Relaxed structures from a DFT study of Zr in place of Ga at the 180° domain wall on (10-10) in wurtzite GaN

They can include metastable forms and reference structures, such as a clean host or a free molecule. Learned potentials proposed many of the starting structures, and made any amorphous part.

The defect with the wall at one place (Ga107N108Zr, charge +1), relaxed in r2SCAN+rVV10:
216
Lattice="10.3488 0 0 0 9.5308 0 0.0003 1.5883 24.8542" pbc="T T T"
N 2.846 2.294 0.97
Ga 4.826 2.295 0.987
N 8.02 2.295 0.973
Ga 9.999 2.294 0.991
N 2.847 5.472 0.973
Ga 4.826 5.472 0.989
N 8.019 5.472 0.979
Ga 9.997 5.472 1
N 2.846 8.649 0.97
Ga 4.826 8.649 0.987
N 8.02 8.648 0.973
Ga 9.999 8.649 0.991
N 0.28 0.706 1.867
Ga 2.219 0.706 1.852
N 5.454 0.706 1.865
Ga 7.393 0.706 1.854
N 0.28 3.881 1.869
Ga 2.219 3.883 1.853
N 5.453 3.882 1.866
Ga 7.392 3.882 1.856
N 0.28 7.062 1.869
Ga 2.219 7.061 1.853
N 5.453 7.061 1.866
Ga 7.392 7.061 1.856
N 2.858 0.706 3.692
Ga 4.804 0.706 3.706
N 8.032 0.706 3.694
Ga 9.978 0.706 3.707
N 2.858 3.883 3.693
Ga 4.804 3.883 3.707
N 8.032 3.882 3.695
Ga 9.978 3.882 3.709
N 2.858 7.06 3.693
Ga 4.804 7.06 3.707
N 8.032 7.06 3.695
Ga 9.978 7.061 3.709
N 0.271 2.294 4.611
Ga 2.217 2.294 4.6
N 5.445 2.294 4.611
Ga 7.391 2.294 4.601
N 0.271 5.471 4.609
Ga 2.217 5.471 4.599
N 5.445 5.471 4.61
Ga 7.391 5.471 4.6
N 0.271 8.649 4.61
Ga 2.217 8.649 4.599
N 5.445 8.649 4.61
Ga 7.391 8.649 4.6
N 2.868 2.295 6.438
N 8.041 2.294 6.439
N 2.868 5.471 6.437
N 8.041 5.471 6.438
N 2.868 8.649 6.437
N 8.042 8.649 6.438
Ga 4.807 2.295 6.453
Ga 9.981 2.294 6.453
Ga 4.807 5.471 6.452
Ga 9.981 5.471 6.451
Ga 4.807 8.649 6.452
Ga 9.981 8.649 6.451
N 0.261 0.706 7.329
Ga 2.24 0.706 7.318
N 5.434 0.706 7.332
Ga 7.413 0.706 7.319
N 0.261 3.883 7.329
Ga 2.24 3.883 7.318
N 5.434 3.883 7.332
Ga 7.413 3.883 7.319
N 0.262 7.06 7.324
Ga 2.241 7.06 7.316
N 5.434 7.06 7.33
Ga 7.413 7.06 7.317
Ga 0.327 0.705 9.264
N 2.306 0.706 9.265
Ga 5.501 0.706 9.269
N 7.48 0.706 9.265
Ga 0.327 3.884 9.264
N 2.306 3.883 9.264
Ga 5.502 3.883 9.269
N 7.48 3.883 9.265
Ga 0.327 7.06 9.257
N 2.306 7.06 9.262
Ga 5.501 7.06 9.267
N 7.479 7.06 9.262
Ga 2.935 2.295 10.134
Ga 8.108 2.295 10.133
Ga 2.935 5.473 10.133
Ga 8.107 5.473 10.132
N 10.048 5.475 10.148
Ga 2.935 8.647 10.133
Ga 8.107 8.647 10.132
N 10.048 8.645 10.148
N 4.875 2.295 10.16
N 10.048 2.295 10.152
N 4.875 5.472 10.158
N 4.875 8.648 10.158
Ga 0.356 2.295 11.974
N 2.3 2.295 11.987
Ga 5.529 2.295 11.987
N 7.475 2.295 11.987
Ga 0.357 5.481 11.969
N 2.3 5.474 11.986
Ga 5.528 5.474 11.985
N 7.473 5.475 11.983
Ga 0.356 8.639 11.969
N 2.3 8.646 11.986
Ga 5.528 8.646 11.985
N 7.473 8.645 11.983
Ga 2.941 3.885 12.884
N 4.888 3.884 12.903
Ga 8.109 3.888 12.882
N 10.06 3.893 12.875
Ga 2.94 7.06 12.894
N 4.888 7.06 12.907
Ga 8.11 7.06 12.892
N 10.062 7.06 12.903
Ga 2.941 10.235 12.884
N 4.887 10.236 12.903
Ga 8.109 10.232 12.882
N 10.06 10.227 12.875
Ga 0.362 3.915 14.678
N 2.308 3.882 14.738
Ga 5.529 3.895 14.726
N 7.475 3.896 14.728
Ga 0.356 7.06 14.726
N 2.302 7.06 14.74
Ga 5.53 7.06 14.733
N 7.481 7.06 14.739
Ga 0.362 10.205 14.678
N 2.308 10.238 14.738
Ga 5.529 10.225 14.726
N 7.475 10.224 14.728
N 10.034 2.295 15.54
Ga 2.983 2.295 15.62
Ga 8.07 2.295 15.607
N 4.921 2.295 15.656
Ga 2.946 5.475 15.651
N 4.891 5.473 15.659
Ga 8.116 5.475 15.651
N 10.071 5.467 15.661
Ga 2.946 8.644 15.651
N 4.891 8.647 15.659
Ga 8.116 8.645 15.651
N 10.071 8.653 15.661
Zr 0.311 2.295 17.492
N 2.375 2.295 17.493
Ga 5.548 2.295 17.494
N 7.535 2.295 17.493
Ga 0.365 5.517 17.492
N 2.31 5.469 17.494
Ga 5.529 5.482 17.488
N 7.476 5.483 17.487
Ga 0.365 8.603 17.492
Ga 5.529 8.638 17.488
N 7.475 8.637 17.487
N 2.31 8.65 17.495
Ga 2.985 3.91 18.432
N 4.922 3.885 18.416
Ga 8.069 3.92 18.439
Ga 2.949 7.06 18.421
N 4.892 7.06 18.417
Ga 8.113 7.06 18.42
N 10.064 7.06 18.427
Ga 2.985 10.21 18.432
N 4.922 10.235 18.417
Ga 8.069 10.2 18.439
N 10.033 3.977 18.477
N 10.033 10.143 18.477
N 2.307 3.885 20.248
N 2.302 7.06 20.249
N 7.479 7.06 20.25
N 2.307 10.235 20.248
Ga 0.36 3.911 20.317
Ga 5.527 3.885 20.273
N 7.474 3.886 20.266
Ga 0.354 7.06 20.271
Ga 5.528 7.06 20.259
Ga 0.36 10.209 20.318
Ga 5.527 10.235 20.273
N 7.474 10.234 20.266
Ga 2.947 2.295 21.172
N 4.889 2.295 21.17
Ga 8.119 2.295 21.175
N 10.069 2.295 21.169
Ga 2.948 5.478 21.175
N 4.89 5.474 21.171
Ga 8.116 5.478 21.18
N 10.062 5.487 21.197
Ga 2.948 8.642 21.175
N 4.89 8.646 21.171
Ga 8.116 8.642 21.18
N 10.062 8.633 21.196
Ga 0.35 2.295 23.034
N 2.289 2.294 22.996
Ga 5.524 2.295 23.024
N 7.466 2.295 22.999
Ga 0.351 5.477 23.044
N 2.29 5.472 22.999
Ga 5.523 5.473 23.025
N 7.463 5.473 23.004
Ga 0.351 8.642 23.044
N 2.291 8.648 22.999
Ga 5.523 8.647 23.025
N 7.463 8.646 23.004
Ga 2.918 3.883 23.89
N 4.895 3.883 23.892
Ga 8.089 3.884 23.894
N 10.069 3.883 23.897
Ga 2.919 7.06 23.893
N 4.895 7.06 23.895
Ga 8.088 7.06 23.9
N 10.068 7.06 23.911
Ga 2.918 10.237 23.891
N 4.896 10.237 23.892
Ga 8.089 10.236 23.894
N 10.069 10.237 23.897

The defect with the wall at one place (Ga107N108Zr, charge +1), relaxed in r2SCAN+rVV10:
216
Lattice="10.3488 0 0 0 9.5308 0 0.0003 1.5883 24.8542" pbc="T T T"
N 2.865 2.294 0.966
Ga 4.843 2.294 0.971
N 8.038 2.294 0.966
Ga 10.017 2.294 0.962
N 2.864 5.471 0.969
Ga 4.843 5.471 0.973
N 8.038 5.471 0.969
Ga 10.017 5.47 0.968
N 2.864 8.648 0.969
Ga 4.842 8.648 0.973
N 8.038 8.648 0.969
Ga 10.017 8.649 0.968
Ga 2.236 0.707 1.836
Ga 7.408 0.707 1.837
Ga 2.236 3.881 1.836
Ga 7.408 3.881 1.837
Ga 2.236 7.059 1.838
Ga 7.409 7.059 1.838
N 0.296 0.709 1.852
N 5.469 0.706 1.862
N 0.296 3.879 1.853
N 5.469 3.882 1.862
N 0.296 7.059 1.856
N 5.469 7.059 1.864
N 2.871 0.709 3.687
Ga 4.816 0.708 3.689
N 8.044 0.708 3.69
Ga 9.987 0.715 3.673
N 2.871 3.879 3.687
Ga 4.816 3.88 3.689
N 8.043 3.88 3.69
Ga 9.988 3.872 3.673
N 2.869 7.059 3.691
Ga 4.815 7.059 3.691
N 8.044 7.059 3.691
Ga 9.988 7.059 3.678
N 0.282 2.294 4.607
Ga 2.234 2.294 4.596
N 5.456 2.294 4.611
Ga 7.404 2.294 4.598
N 0.284 5.461 4.58
Ga 2.235 5.466 4.586
N 5.457 5.47 4.607
Ga 7.403 5.468 4.588
N 5.457 8.649 4.607
Ga 7.403 8.65 4.588
N 0.284 8.657 4.58
Ga 2.235 8.653 4.586
N 2.863 2.294 6.443
Ga 4.814 2.294 6.437
N 8.042 2.294 6.444
Ga 9.988 2.294 6.431
Ga 9.982 5.439 6.382
N 2.869 5.458 6.432
Ga 4.815 5.459 6.431
N 8.036 5.472 6.442
N 8.036 8.647 6.442
N 2.869 8.661 6.432
Ga 4.815 8.66 6.431
Ga 9.982 8.68 6.382
N 0.31 7.059 7.244
Ga 2.275 7.059 7.311
Ga 7.361 7.059 7.324
N 0.273 0.701 7.365
Ga 2.228 0.709 7.355
N 5.453 0.707 7.363
Ga 7.398 0.709 7.355
N 0.273 3.887 7.365
Ga 2.228 3.879 7.355
N 5.453 3.881 7.363
Ga 7.398 3.879 7.355
N 5.423 7.059 7.36
N 2.869 0.716 9.191
Ga 4.815 0.716 9.193
N 8.034 0.703 9.199
Ga 9.979 0.75 9.197
Ga 9.979 3.837 9.197
N 2.869 3.872 9.191
Ga 4.815 3.872 9.193
N 8.034 3.884 9.199
N 2.809 7.059 9.197
Ga 4.797 7.059 9.199
N 7.969 7.059 9.198
Zr 10.033 7.059 9.197
N 0.28 2.294 10.131
Ga 2.231 2.294 10.124
N 5.452 2.294 10.121
Ga 7.395 2.294 10.126
Ga 2.275 5.434 10.143
Ga 7.359 5.444 10.136
N 5.422 5.469 10.121
N 5.422 8.649 10.121
Ga 2.275 8.685 10.143
Ga 7.359 8.674 10.136
N 0.311 5.377 10.181
N 0.311 8.742 10.181
N 2.865 2.294 11.954
Ga 4.816 2.294 11.963
N 8.042 2.294 11.953
Ga 9.99 2.294 11.976
Ga 9.984 5.443 12.022
N 2.87 5.468 11.971
Ga 4.817 5.469 11.977
N 8.037 5.469 11.952
Ga 4.817 8.65 11.977
N 8.037 8.649 11.952
N 2.87 8.65 11.97
Ga 9.984 8.676 12.022
N 0.282 3.867 12.901
Ga 2.228 3.876 12.885
N 5.454 3.88 12.875
Ga 7.396 3.876 12.879
N 0.275 7.059 12.873
Ga 2.226 7.059 12.879
N 5.455 7.059 12.874
Ga 7.397 7.059 12.876
Ga 2.228 10.243 12.885
N 5.454 10.239 12.875
Ga 7.396 10.242 12.879
N 0.282 10.251 12.901
N 2.881 3.88 14.708
Ga 4.821 3.881 14.729
N 8.054 3.882 14.703
Ga 9.993 3.876 14.748
N 2.879 7.059 14.703
Ga 4.82 7.059 14.728
N 8.055 7.059 14.7
Ga 9.994 7.059 14.738
N 2.881 10.238 14.708
Ga 4.821 10.237 14.729
N 8.054 10.237 14.703
Ga 9.993 10.242 14.748
N 0.276 2.294 15.615
Ga 2.256 2.294 15.604
N 5.449 2.294 15.599
Ga 7.426 2.294 15.598
N 0.275 5.471 15.601
Ga 2.255 5.47 15.598
N 5.449 5.471 15.597
Ga 7.426 5.471 15.595
N 0.275 8.648 15.601
Ga 2.255 8.648 15.598
N 5.449 8.648 15.597
Ga 7.426 8.647 15.595
N 2.325 2.294 17.537
Ga 5.518 2.294 17.548
N 7.497 2.294 17.531
Ga 0.345 5.471 17.55
N 2.323 5.471 17.532
Ga 5.518 5.471 17.546
N 7.497 5.471 17.529
Ga 0.345 8.647 17.55
N 2.323 8.648 17.532
Ga 5.518 8.647 17.546
N 7.497 8.648 17.529
Ga 0.346 2.294 17.558
Ga 2.952 3.883 18.414
N 4.891 3.883 18.425
Ga 8.124 3.883 18.412
N 10.064 3.884 18.428
Ga 2.951 7.059 18.413
N 4.89 7.059 18.424
Ga 8.124 7.059 18.411
N 10.064 7.059 18.425
Ga 2.952 10.235 18.414
N 4.891 10.235 18.425
Ga 8.124 10.236 18.412
N 10.064 10.234 18.427
Ga 0.366 3.883 20.267
N 2.312 3.883 20.253
Ga 5.54 3.883 20.266
N 7.486 3.883 20.252
Ga 0.366 7.06 20.266
N 2.312 7.06 20.252
Ga 5.54 7.059 20.265
N 7.486 7.059 20.251
Ga 0.366 10.235 20.267
N 2.312 10.236 20.253
Ga 5.54 10.236 20.266
N 7.486 10.236 20.251
Ga 2.953 2.294 21.158
N 4.899 2.294 21.168
Ga 8.127 2.294 21.157
N 10.073 2.294 21.168
Ga 2.953 5.471 21.159
N 4.899 5.471 21.169
Ga 8.127 5.471 21.157
N 10.073 5.472 21.168
Ga 2.953 8.647 21.159
N 4.899 8.648 21.169
Ga 8.127 8.648 21.158
N 10.073 8.647 21.169
Ga 0.363 2.293 23.009
N 2.302 2.293 22.996
Ga 5.537 2.293 23.011
N 7.476 2.293 22.995
Ga 0.363 5.472 23.009
N 2.302 5.471 22.997
Ga 5.537 5.471 23.011
N 7.476 5.471 22.995
Ga 0.363 8.647 23.011
N 2.302 8.648 22.997
Ga 5.537 8.648 23.012
N 7.476 8.648 22.996
Ga 2.931 3.882 23.875
N 4.91 3.882 23.888
Ga 8.103 3.882 23.874
N 10.082 3.882 23.883
Ga 2.931 7.059 23.878
N 4.91 7.059 23.89
Ga 8.104 7.059 23.876
N 10.083 7.059 23.888
Ga 2.931 10.236 23.877
N 4.91 10.236 23.89
Ga 8.104 10.236 23.876
N 10.083 10.236 23.887

The defect with the wall at one place (Ga107N108Zr, charge +1), relaxed in r2SCAN+rVV10:
216
Lattice="10.3488 0 0 0 9.5308 0 0.0003 1.5883 24.8542" pbc="T T T"
N 2.852 2.295 0.966
Ga 4.831 2.295 0.973
N 8.026 2.295 0.967
Ga 10.005 2.294 0.972
N 2.852 5.472 0.966
Ga 4.831 5.472 0.973
N 8.026 5.473 0.967
Ga 10.005 5.473 0.972
N 2.852 8.649 0.967
Ga 4.831 8.649 0.974
N 8.026 8.649 0.968
Ga 10.005 8.649 0.974
Ga 2.224 0.707 1.839
Ga 7.398 0.707 1.84
Ga 2.224 3.884 1.837
Ga 7.398 3.883 1.838
Ga 2.224 7.06 1.839
Ga 7.398 7.061 1.84
N 0.285 0.707 1.857
N 5.459 0.707 1.86
N 0.285 3.884 1.853
N 5.458 3.883 1.858
N 0.285 7.06 1.858
N 5.459 7.06 1.86
N 2.863 0.707 3.688
Ga 4.809 0.707 3.693
N 8.037 0.707 3.688
Ga 9.983 0.707 3.689
N 2.863 3.883 3.685
Ga 4.809 3.883 3.691
N 8.037 3.883 3.685
Ga 9.982 3.883 3.683
N 2.863 7.06 3.688
Ga 4.809 7.06 3.693
N 8.037 7.06 3.688
Ga 9.983 7.06 3.689
N 0.276 2.298 4.596
Ga 2.222 2.297 4.584
N 5.449 2.296 4.604
Ga 7.394 2.296 4.584
N 0.276 5.469 4.596
Ga 2.222 5.47 4.584
N 5.449 5.471 4.604
Ga 7.394 5.471 4.584
N 0.275 8.649 4.599
Ga 2.221 8.649 4.583
N 5.451 8.649 4.604
Ga 7.396 8.649 4.586
N 2.872 2.3 6.431
Ga 4.811 2.299 6.439
N 8.044 2.297 6.43
Ga 9.982 2.303 6.425
N 2.872 5.467 6.431
Ga 4.811 5.468 6.439
N 8.044 5.47 6.43
Ga 9.982 5.464 6.425
N 2.874 8.649 6.429
Ga 4.813 8.649 6.438
N 8.045 8.649 6.436
Ga 9.983 8.649 6.431
N 0.272 0.715 7.296
Ga 2.252 0.709 7.298
N 5.433 0.708 7.325
Ga 7.412 0.711 7.302
N 0.261 3.884 7.327
Ga 2.242 3.884 7.311
N 5.438 3.884 7.33
Ga 7.416 3.884 7.311
N 0.272 7.052 7.296
Ga 2.252 7.059 7.297
N 5.433 7.059 7.325
Ga 7.411 7.056 7.302
Ga 0.325 0.74 9.208
Ga 0.325 7.027 9.207
N 2.305 0.706 9.259
Ga 5.501 0.719 9.257
N 7.476 0.721 9.255
Ga 0.325 3.884 9.259
N 2.301 3.884 9.264
Ga 5.502 3.884 9.264
N 7.484 3.884 9.263
Ga 5.501 7.048 9.257
N 7.476 7.046 9.255
N 2.305 7.061 9.259
N 10.015 8.649 10.032
Ga 2.936 2.298 10.137
Ga 8.105 2.3 10.142
Ga 2.935 5.469 10.137
Ga 8.105 5.467 10.141
Ga 2.972 8.649 10.103
Ga 8.061 8.649 10.094
N 4.873 2.297 10.161
N 10.052 2.292 10.165
N 4.873 5.47 10.161
N 10.052 5.475 10.165
N 4.902 8.649 10.157
Ga 0.364 2.339 11.997
N 2.305 2.293 11.991
Ga 5.526 2.305 11.992
N 7.469 2.306 11.986
Ga 0.364 5.427 11.997
N 2.305 5.474 11.991
Ga 5.526 5.462 11.992
N 7.469 5.461 11.986
Zr 0.305 8.648 11.989
N 2.365 8.649 11.99
Ga 5.546 8.649 11.996
N 7.53 8.649 11.99
Ga 2.941 3.883 12.917
N 4.886 3.884 12.914
Ga 8.105 3.883 12.917
N 10.058 3.883 12.924
Ga 2.977 7.035 12.928
Ga 8.062 7.024 12.936
N 4.915 7.059 12.913
N 4.915 10.238 12.913
Ga 2.977 10.263 12.927
Ga 8.062 10.273 12.935
N 10.029 6.968 12.975
N 10.029 10.329 12.974
N 2.299 3.883 14.746
N 7.476 3.883 14.748
N 2.304 7.058 14.746
N 2.304 10.239 14.746
Ga 0.352 3.883 14.767
Ga 5.526 3.884 14.755
Ga 0.36 7.033 14.814
Ga 5.524 7.059 14.768
N 7.471 7.058 14.764
Ga 5.525 10.239 14.768
N 7.471 10.24 14.763
Ga 0.359 10.265 14.813
Ga 2.941 2.301 15.679
N 4.886 2.297 15.667
Ga 8.109 2.301 15.684
N 10.058 2.309 15.692
Ga 2.941 5.465 15.679
N 4.886 5.469 15.667
Ga 8.108 5.465 15.684
N 10.058 5.457 15.693
Ga 2.94 8.649 15.677
N 4.885 8.649 15.667
Ga 8.111 8.649 15.679
N 10.065 8.649 15.666
Ga 0.351 2.301 17.53
N 2.298 2.296 17.502
Ga 5.522 2.296 17.512
N 7.471 2.296 17.506
Ga 0.351 5.465 17.53
N 2.298 5.471 17.502
Ga 5.522 5.471 17.512
N 7.471 5.47 17.506
Ga 0.35 8.649 17.52
N 2.297 8.649 17.499
Ga 5.524 8.649 17.511
N 7.474 8.649 17.502
Ga 2.938 3.883 18.427
N 4.884 3.883 18.419
Ga 8.108 3.883 18.43
N 10.057 3.883 18.433
Ga 2.937 7.06 18.424
N 4.885 7.061 18.416
Ga 8.11 7.06 18.425
N 10.058 7.06 18.42
Ga 2.938 10.237 18.424
N 4.885 10.237 18.416
Ga 8.11 10.238 18.425
N 10.058 10.237 18.42
N 2.296 10.237 20.25
Ga 0.347 3.883 20.27
N 2.296 3.883 20.253
Ga 5.521 3.883 20.261
N 7.469 3.883 20.256
Ga 0.347 7.061 20.263
N 2.296 7.061 20.25
Ga 5.521 7.06 20.259
N 7.47 7.06 20.252
Ga 0.347 10.237 20.263
Ga 5.521 10.237 20.259
N 7.47 10.237 20.252
Ga 2.94 2.294 21.164
N 4.884 2.294 21.166
Ga 8.113 2.294 21.165
N 10.058 2.293 21.17
Ga 2.94 5.472 21.164
N 4.884 5.472 21.166
Ga 8.113 5.472 21.165
N 10.058 5.473 21.17
Ga 2.94 8.649 21.163
N 4.884 8.649 21.166
Ga 8.113 8.649 21.164
N 10.058 8.649 21.168
Ga 0.348 2.294 23.014
N 2.288 2.294 22.995
Ga 5.522 2.294 23.012
N 7.462 2.294 22.996
Ga 0.348 5.473 23.014
N 2.288 5.472 22.995
Ga 5.522 5.472 23.012
N 7.462 5.472 22.996
Ga 0.348 8.649 23.013
N 2.288 8.649 22.995
Ga 5.523 8.649 23.011
N 7.462 8.649 22.995
Ga 2.917 3.883 23.879
N 4.896 3.883 23.887
Ga 8.091 3.883 23.88
N 10.07 3.883 23.886
Ga 2.917 7.061 23.879
N 4.896 7.061 23.887
Ga 8.091 7.061 23.88
N 10.069 7.061 23.887
Ga 2.917 10.237 23.88
N 4.896 10.237 23.887
Ga 8.091 10.237 23.881
N 10.07 10.237 23.888

The defect with the wall at one place (Ga107N108Zr, charge +1), relaxed in r2SCAN+rVV10:
216
Lattice="10.3488 0 0 0 9.5308 0 0.0003 1.5883 24.8542" pbc="T T T"
N 2.854 2.294 0.967
Ga 4.832 2.295 0.974
N 8.027 2.294 0.967
Ga 10.006 2.294 0.97
N 2.854 5.472 0.967
Ga 4.832 5.472 0.974
N 8.027 5.472 0.967
Ga 10.006 5.473 0.97
N 2.854 8.649 0.968
Ga 4.832 8.649 0.974
N 8.027 8.649 0.968
Ga 10.006 8.648 0.973
Ga 2.226 0.706 1.841
Ga 7.4 0.706 1.841
Ga 2.227 3.883 1.839
Ga 7.399 3.883 1.839
Ga 2.227 7.06 1.841
Ga 7.4 7.06 1.841
N 0.287 0.707 1.856
N 5.461 0.706 1.861
N 0.287 3.883 1.851
N 5.46 3.883 1.859
N 0.287 7.06 1.857
N 5.461 7.06 1.861
N 2.865 0.707 3.688
Ga 4.81 0.706 3.692
N 8.039 0.707 3.688
Ga 9.984 0.707 3.686
N 2.866 3.883 3.686
Ga 4.81 3.883 3.691
N 8.039 3.883 3.685
Ga 9.983 3.883 3.678
N 2.865 7.06 3.689
Ga 4.81 7.06 3.692
N 8.039 7.06 3.688
Ga 9.984 7.059 3.686
N 0.28 2.299 4.591
Ga 2.229 2.296 4.591
N 5.452 2.295 4.606
Ga 7.4 2.296 4.59
N 0.28 5.467 4.591
Ga 2.229 5.47 4.591
N 5.452 5.472 4.606
Ga 7.4 5.47 4.59
N 0.279 8.649 4.595
Ga 2.228 8.649 4.591
N 5.453 8.649 4.606
Ga 7.402 8.649 4.591
N 2.867 2.298 6.436
Ga 4.816 2.297 6.435
N 8.039 2.297 6.434
Ga 9.987 2.307 6.412
N 2.867 5.469 6.436
Ga 4.816 5.47 6.435
N 8.039 5.469 6.434
Ga 9.987 5.46 6.412
N 2.865 8.649 6.438
Ga 4.814 8.649 6.434
N 8.04 8.649 6.438
Ga 9.989 8.649 6.418
N 0.282 0.719 7.318
Ga 2.227 0.71 7.328
Ga 7.391 0.709 7.328
Ga 2.222 3.883 7.338
Ga 7.396 3.883 7.339
N 0.282 7.048 7.318
Ga 2.227 7.057 7.328
Ga 7.391 7.057 7.328
N 5.448 0.706 7.358
N 0.275 3.883 7.355
N 5.452 3.883 7.358
N 5.448 7.061 7.358
Ga 9.977 0.748 9.123
Ga 9.977 7.019 9.123
N 2.876 0.708 9.184
Ga 4.824 0.708 9.195
N 8.046 0.715 9.175
N 2.871 3.883 9.184
Ga 4.812 3.883 9.191
N 8.048 3.883 9.187
Ga 9.987 3.883 9.19
N 2.876 7.058 9.184
Ga 4.823 7.059 9.195
N 8.046 7.052 9.175
N 0.254 8.649 9.948
Ga 2.266 8.649 10.032
Ga 7.431 8.649 10.044
N 0.269 2.29 10.084
Ga 2.252 2.298 10.067
N 5.434 2.296 10.083
Ga 7.412 2.299 10.066
N 0.268 5.477 10.084
Ga 2.252 5.469 10.067
N 5.434 5.47 10.083
Ga 7.412 5.468 10.066
N 5.46 8.649 10.091
Ga 0.34 2.343 12.026
N 2.315 2.295 12.016
Ga 5.496 2.303 12.021
N 7.472 2.306 12.013
Ga 0.34 5.423 12.026
N 2.315 5.471 12.016
Ga 5.496 5.463 12.02
N 7.472 5.46 12.013
Zr 0.21 8.648 11.993
N 2.306 8.649 12.01
Ga 5.539 8.649 12.022
N 7.595 8.649 12.006
Ga 2.94 3.883 12.912
N 4.874 3.883 12.92
Ga 8.103 3.883 12.909
N 10.045 3.883 12.932
Ga 2.956 7.044 12.914
Ga 8.066 7.011 12.939
N 4.896 7.068 12.912
N 4.896 10.229 12.912
Ga 2.956 10.253 12.914
Ga 8.067 10.286 12.939
N 10.023 6.947 12.988
N 10.024 10.35 12.987
N 2.295 3.883 14.746
N 7.474 3.883 14.748
N 2.304 7.059 14.745
N 2.304 10.239 14.745
Ga 0.351 3.883 14.776
Ga 5.528 3.883 14.762
Ga 0.362 7.03 14.82
Ga 5.519 7.059 14.773
N 7.464 7.058 14.765
Ga 5.519 10.238 14.773
N 7.464 10.24 14.765
Ga 0.363 10.267 14.82
Ga 2.937 2.301 15.677
N 4.883 2.297 15.667
Ga 8.105 2.302 15.684
N 10.055 2.309 15.697
Ga 2.937 5.465 15.677
N 4.883 5.469 15.667
Ga 8.105 5.465 15.684
N 10.055 5.457 15.698
Ga 2.936 8.649 15.676
N 4.881 8.649 15.668
Ga 8.107 8.649 15.678
N 10.061 8.649 15.664
Ga 0.349 2.301 17.533
N 2.296 2.295 17.502
Ga 5.52 2.296 17.513
N 7.468 2.296 17.507
Ga 0.349 5.465 17.534
N 2.296 5.471 17.502
Ga 5.52 5.471 17.513
N 7.468 5.47 17.507
Ga 0.347 8.649 17.52
N 2.294 8.648 17.499
Ga 5.522 8.649 17.513
N 7.472 8.649 17.502
Ga 2.936 3.883 18.426
N 4.883 3.883 18.419
Ga 8.107 3.883 18.431
N 10.055 3.883 18.436
Ga 2.935 7.06 18.423
N 4.883 7.061 18.416
Ga 8.108 7.06 18.426
N 10.056 7.061 18.421
Ga 2.935 10.237 18.423
N 4.883 10.237 18.416
Ga 8.108 10.237 18.425
N 10.056 10.236 18.421
Ga 0.346 3.883 20.272
N 2.295 3.883 20.253
Ga 5.519 3.883 20.261
N 7.468 3.883 20.256
Ga 0.346 7.061 20.263
N 2.295 7.06 20.25
Ga 5.52 7.06 20.259
N 7.469 7.06 20.252
Ga 0.346 10.236 20.263
N 2.295 10.237 20.25
Ga 5.52 10.237 20.259
N 7.469 10.237 20.252
Ga 2.939 2.294 21.164
N 4.883 2.294 21.167
Ga 8.112 2.294 21.165
N 10.058 2.292 21.17
Ga 2.939 5.472 21.164
N 4.883 5.472 21.167
Ga 8.112 5.472 21.165
N 10.058 5.474 21.17
Ga 2.939 8.649 21.163
N 4.884 8.649 21.166
Ga 8.112 8.649 21.164
N 10.057 8.649 21.168
Ga 0.348 2.293 23.014
N 2.288 2.294 22.996
Ga 5.522 2.294 23.012
N 7.462 2.294 22.997
Ga 0.348 5.473 23.014
N 2.288 5.472 22.996
Ga 5.522 5.472 23.012
N 7.462 5.472 22.997
Ga 0.348 8.649 23.012
N 2.288 8.649 22.995
Ga 5.522 8.649 23.012
N 7.462 8.649 22.995
Ga 2.917 3.883 23.88
N 4.896 3.883 23.887
Ga 8.091 3.883 23.879
N 10.069 3.883 23.885
Ga 2.918 7.061 23.88
N 4.896 7.06 23.887
Ga 8.091 7.061 23.88
N 10.069 7.061 23.886
Ga 2.917 10.237 23.881
N 4.896 10.237 23.888
Ga 8.091 10.237 23.881
N 10.07 10.236 23.888
